Relaxed surfaces of Fe8Co2Ga (C2/m)

Miller indices refer to the conventional cell with roughly a = 14.6 Å, b = 2.9 Å, c = 6.4 Å, beta = 105.3°. A slab's termination, or an adsorbate's site, needn't be the most stable one. Unless it was free, the lattice is the bulk crystal's, which may come from another functional.

A (20-1) slab (4 Co, 16 Fe and 2 Ga atoms, net moment 50.9 μB), relaxed in r2SCAN with the first 8 atoms held:
22
Lattice="2.8894 0 0 1.4447 8.2832 0 0 0 24.4179" pbc="T T F"
Fe 2.889 5.408 10.467
Fe 1.445 7.332 11.048
Co 1.445 0.999 11.509
Fe 2.889 2.904 11.936
Ga 1.445 4.914 12.481
Fe 2.889 6.925 13.026
Co 2.889 0.547 13.454
Fe 1.445 2.496 13.915
Ga 2.889 0.101 7.148
Fe 1.445 2.114 7.586
Co 2.889 3.913 8.152
Fe 1.445 5.847 8.477
Fe 2.889 7.762 9.076
Fe 2.889 1.461 9.566
Fe 1.445 3.451 10.001
Fe 2.889 4.409 14.5
Fe 1.445 6.384 14.95
Fe 1.445 0.11 15.373
Fe 2.889 2.036 15.946
Fe 1.445 4.03 16.441
Co 2.889 5.989 16.826
Fe 1.445 7.85 17.253

A (312) slab (12 Co, 48 Fe and 6 Ga atoms, net moment 153.9 μB), relaxed in r2SCAN with the first 25 atoms held:
66
Lattice="8.4982 0 0 -1.4494 8.4809 0 0 0 24.7466" pbc="T T F"
Fe 2.094 1.896 10.489
Fe 2.343 4.358 10.664
Ga 2.604 6.868 10.802
Fe 4.314 0.897 10.94
Fe 4.563 3.359 11.116
Fe 4.85 5.817 11.326
Fe 5.036 8.299 11.429
Co 6.721 2.263 11.609
Co 6.961 4.709 11.792
Fe 7.196 7.153 11.972
Fe 0.333 1.155 12.075
Fe 0.621 3.613 12.286
Fe 0.87 6.075 12.461
Ga 2.58 0.104 12.599
Fe 2.84 2.614 12.737
Fe 3.089 5.075 12.913
Fe 3.377 7.534 13.123
Fe 5.012 1.535 13.226
Co 5.247 3.98 13.406
Co 5.487 6.426 13.589
Fe 7.172 0.389 13.769
Fe 7.358 2.872 13.872
Fe -0.853 5.33 14.083
Fe -0.604 7.791 14.258
Ga 1.106 1.821 14.396
Fe 5.304 0.941 7.218
Ga 5.672 3.471 7.197
Fe 5.806 6.066 7.466
Fe 7.599 0.001 7.572
Fe 7.838 2.398 7.77
Fe -0.552 4.913 7.89
Co -0.295 7.343 8.13
Co 1.39 1.296 8.296
Fe 1.603 3.716 8.411
Fe 1.796 6.228 8.441
Fe 3.503 0.182 8.722
Fe 3.809 2.557 8.749
Ga 3.996 5.05 8.89
Fe 4.279 7.619 8.966
Fe 6.031 1.632 9.336
Fe 6.309 4.126 9.558
Fe 6.493 6.596 9.662
Co 8.176 0.562 9.831
Co -0.072 3.01 10.005
Fe 0.182 5.45 10.179
Fe 0.35 7.921 10.293
Fe 1.337 4.308 14.571
Fe 1.605 6.758 14.708
Fe 3.34 0.742 14.898
Fe 3.544 3.23 15.017
Co 3.788 5.67 15.195
Co 4.034 8.136 15.358
Fe 5.75 2.14 15.635
Fe 5.928 4.65 15.724
Fe 6.198 7.097 15.884
Fe 7.921 1.031 16.061
Fe -0.146 5.999 16.336
Ga -0.46 3.503 16.438
Fe 0.162 8.437 16.536
Fe 1.88 2.452 16.694
Fe 2.098 4.945 16.801
Co 2.345 7.356 16.884
Co 3.971 1.282 17.016
Fe 4.225 3.698 17.262
Fe 4.428 6.251 17.393
Fe 6.127 0.274 17.509

A (51-2) slab (12 Co, 48 Fe and 6 Ga atoms, net moment 153.6 μB), relaxed in r2SCAN with the first 25 atoms held:
66
Lattice="8.4082 0 0 -2.3257 8.2836 0 0 0 25.3932" pbc="T T F"
Fe 7.172 3.138 10.789
Fe 2.923 7.908 10.885
Ga 0.993 4.31 11.08
Fe 7.471 0.713 11.276
Fe 3.222 5.482 11.372
Fe 1.231 1.852 11.621
Co 5.347 6.591 11.764
Fe 3.375 3.059 11.895
Fe -0.893 7.716 12.126
Co 5.544 4.184 12.256
Fe 3.577 0.639 12.4
Fe -0.739 5.293 12.649
Fe 5.746 1.779 12.745
Ga 1.489 6.465 12.94
Fe -0.441 2.868 13.135
Fe 3.718 7.637 13.231
Fe 1.727 4.008 13.48
Co 8.169 0.463 13.624
Fe 3.871 5.214 13.754
Fe 1.929 1.588 13.985
Co 6.04 6.339 14.116
Fe 4.074 2.795 14.259
Fe -0.243 7.448 14.508
Fe 6.242 3.934 14.604
Ga 4.312 0.337 14.799
Fe 3.855 7.152 7.258
Ga -2.224 8.225 7.356
Fe 4.141 4.615 7.648
Fe 2.352 1.24 7.752
Fe 6.3 5.797 7.911
Co 4.428 2.28 8.215
Fe 0.072 7.071 8.197
Fe 6.519 3.437 8.43
Co 2.192 8.19 8.607
Fe 0.28 4.661 8.655
Fe 6.636 0.949 8.83
Fe 2.428 5.813 9.018
Ga 0.402 2.165 9.097
Fe 2.654 3.354 9.376
Fe 4.663 6.845 9.433
Fe -1.573 8.002 9.789
Co 4.84 4.435 9.918
Fe 2.867 0.935 10.062
Fe -1.384 5.558 10.258
Co 5.068 2.029 10.425
Fe 0.756 6.76 10.532
Fe 0.038 5.013 14.968
Fe 6.513 1.516 15.101
Fe 2.216 6.143 15.329
Co 0.237 2.617 15.466
Fe 4.354 7.355 15.616
Co 0.44 0.205 15.944
Fe 2.459 3.716 15.933
Fe 4.644 4.934 16.177
Fe 2.605 1.265 16.431
Fe -1.642 6.099 16.474
Fe 0.567 7.124 16.799
Ga 4.722 2.53 16.906
Fe 6.95 3.684 16.94
Fe 5.027 0.002 17.21
Co 0.668 4.726 17.2
Fe 7.19 1.224 17.434
Fe 2.809 5.806 17.588
Co 0.865 2.366 17.665
Fe 5.012 7.068 17.903
Fe -1.217 8.275 18.137
